Relaxed point defects in KY2AgO5 (P4/mbm)

Each is one defect in a periodic cell, named by the atoms that it adds and removes. Nearby atoms may have rearranged, and its site needn't be the most stable one. Unless it was free, the lattice is the bulk crystal's, which may come from another functional.

One O vacancy (Ag8K8O39Y16, net moment 2 μB), relaxed in r2SCAN:
71
Lattice="-6.5172 -6.5172 5.8446 -6.5172 6.5172 5.8446 -26.0688 0 11.6892" pbc="T T T"
O -2.218 0.746 1.591
O -6.517 0 2.922
Y -4.422 1.095 2.922
O -3.274 3.228 2.922
O -5.62 2.354 4.314
K -9.776 -3.259 5.845
Ag -9.808 0.025 5.828
K -6.517 0 5.845
K -9.776 3.259 5.845
Ag -6.542 -3.291 5.861
K -13.034 0 5.942
O -12.137 -4.163 7.375
O -13.928 -2.367 7.379
O -10.668 -0.894 7.379
O -15.401 0.894 7.379
O -8.871 0.897 7.375
O -12.141 2.367 7.379
O -10.703 5.613 7.383
Y -14.106 -4.391 8.767
Y -11.9 -2.111 8.767
Y -15.145 -1.134 8.767
O -19.552 0 8.767
O -13.034 0 8.767
Y -17.426 1.072 8.767
Y -10.923 1.134 8.767
Y -14.169 2.111 8.767
Y -11.963 4.391 8.767
O -15.366 -5.613 10.151
O -13.928 -2.367 10.155
O -17.198 -0.897 10.159
O -15.401 0.894 10.155
O -18.647 2.332 10.151
O -12.141 2.367 10.155
O -13.931 4.163 10.159
K -13.034 0 11.592
K -22.81 -3.259 11.689
Ag -19.577 -3.291 11.673
Ag -22.842 0.025 11.706
K -19.552 0 11.689
Ag -16.261 -0.025 11.706
K -22.81 3.259 11.689
Ag -19.527 3.291 11.673
O -25.164 -4.185 13.227
O -20.449 -2.354 13.22
O -21.884 0.905 13.227
O -23.715 5.62 13.22
O -26.815 -2.218 13.28
O -23.85 -0.746 13.28
O -25.323 2.218 13.28
Y -27.164 -4.422 14.611
O -29.297 -3.274 14.611
O -22.795 -3.228 14.611
Y -24.781 -2.277 14.611
Y -28.346 -1.287 14.611
Y -21.647 -1.095 14.611
Y -23.792 1.287 14.611
Y -27.356 2.277 14.611
O -22.841 3.274 14.611
Y -24.974 4.422 14.611
O -26.815 -2.218 15.943
O -23.85 -0.746 15.943
O -28.287 0.746 15.943
O -25.323 2.218 15.943
O -28.423 -5.62 16.003
O -30.254 -0.905 15.996
O -26.973 4.185 15.996
Ag -29.296 -0.025 17.517
Ag -32.561 3.291 17.55
O -33.491 -2.332 19.072
Y -34.712 -1.072 20.456
O -36.736 -0.894 21.844
